Relaxed point defects in Y2O3 (R-3c)

Each is one defect in a periodic cell, named by the atoms that it adds and removes. Nearby atoms may have rearranged, and its site needn't be the most stable one. Unless it was free, the lattice is the bulk crystal's, which may come from another functional.

One interstitial K atom (KO78Y52, charge +1), relaxed in r2SCAN:
131
Lattice="11.5679 -3.3394 5.0259 8.6759 1.6697 -10.0518 2.892 8.3484 10.0518" pbc="T T T"
Y 8.661 1.651 -7.942
O 13.64 0.211 -6.353
O 10.34 1.68 -6.339
Y 11.567 -0.005 -5.684
Y 17.351 0 -5.368
Y 8.676 1.671 -4.689
Y 14.458 1.669 -4.684
O 9.855 -0.098 -3.967
O 12.329 1.53 -3.972
O 15.665 0.008 -3.78
O 6.638 1.47 -3.776
O 9.511 3.547 -3.789
O 12.762 5.018 -3.772
O 18.164 -1.482 -3.744
Y 11.543 3.366 -2.905
Y 11.566 -0.003 -2.604
Y 5.787 0.004 -2.14
Y 17.347 -0.004 -2.112
Y 8.663 5.02 -2.139
Y 14.444 5.001 -2.138
O 13.624 -0.15 -1.392
O 10.667 1.858 -1.389
O 7.853 -0.194 -1.263
O 19.405 -0.196 -1.273
O 7.471 3.344 -1.257
O 13.243 3.309 -1.258
O 10.712 4.806 -1.261
O 13.612 6.879 -1.262
O 16.148 -1.678 -1.241
O 4.928 1.869 -1.249
O 16.506 1.874 -1.233
O 16.481 4.796 -1.242
Y 8.645 1.701 -0.387
Y 14.495 1.677 -0.377
Y 20.238 1.67 -0.361
Y 11.567 6.677 -0.382
Y 2.89 1.668 -0.336
K 11.568 -0.001 0
Y 14.49 -1.701 0.388
Y 5.77 3.349 0.384
Y 17.363 3.344 0.389
Y 11.57 3.368 0.377
O 6.985 1.677 1.242
O 12.408 5.205 1.235
O 18.22 5.222 1.242
O 9.871 6.658 1.248
O 3.728 0.195 1.273
O 15.28 0.194 1.263
O 1.225 1.66 1.314
O 18.544 1.664 1.26
O 3.75 3.138 1.287
O 9.534 3.11 1.257
O 15.313 3.124 1.254
O 21.089 3.139 1.262
O 6.625 5.213 1.263
O 15.659 6.684 1.258
O 12.424 8.129 1.258
O 12.467 -1.859 1.389
O 9.51 0.151 1.39
O 12.728 1.707 1.388
Y 5.786 0.003 2.112
Y 17.346 -0.004 2.14
Y 8.666 4.997 2.137
Y 14.461 5.004 2.108
Y 20.258 5.017 2.138
Y 11.566 0.005 2.604
Y 2.904 1.688 2.917
Y 8.636 1.668 2.903
Y 14.479 1.698 2.909
Y 5.791 6.69 2.888
Y 11.541 6.659 2.879
Y 17.373 6.664 2.876
O 4.969 1.482 3.744
O 16.159 4.987 3.731
O 13.604 6.442 3.697
O 10.707 8.55 3.739
O 7.468 -0.008 3.78
O 16.519 1.466 3.774
O 13.612 3.549 3.783
O 2.033 3.559 3.767
O 7.816 3.551 3.772
O 19.392 3.55 3.758
O 4.586 5.03 3.778
O 10.365 4.985 3.769
O 21.939 5 3.771
O 7.833 6.475 3.762
O 19.415 6.483 3.767
O 10.804 -1.529 3.972
O 13.278 0.098 3.967
O 10.623 1.43 3.971
Y 8.687 8.339 4.643
Y 5.778 3.348 4.651
Y 11.568 3.339 4.688
Y 17.357 3.344 4.651
Y 2.89 5.01 5.408
Y 8.668 5.004 5.401
Y 14.457 5.01 5.364
Y 20.247 5 5.4
Y 11.566 0.005 5.684
O 15.401 6.919 6.081
O 6.61 1.865 6.285
O 9.866 3.362 6.321
O 15.66 3.364 6.283
O 6.632 4.798 6.293
O 12.413 4.799 6.269
O 18.209 4.798 6.279
O 3.745 6.882 6.287
O 9.506 6.882 6.278
O 6.986 8.344 6.283
O 9.493 -0.211 6.354
O 12.421 1.907 6.355
Y 11.546 6.65 7.143
Y 17.388 6.681 7.148
Y 8.652 1.684 7.176
Y 14.483 1.689 7.172
Y 5.794 6.668 7.165
Y 11.565 3.345 7.945
O 13.296 6.641 8.664
O 10.366 1.665 8.794
O 13.617 3.143 8.816
O 10.712 5.225 8.797
O 16.492 5.238 8.795
O 7.482 6.685 8.791
O 4.947 8.141 8.815
Y 8.662 5.004 9.663
Y 14.456 4.98 9.675
Y 5.787 6.679 10.413
Y 11.531 6.672 10.428
O 12.782 5.039 11.309
O 9.52 6.474 11.284
Y 14.482 4.983 12.956
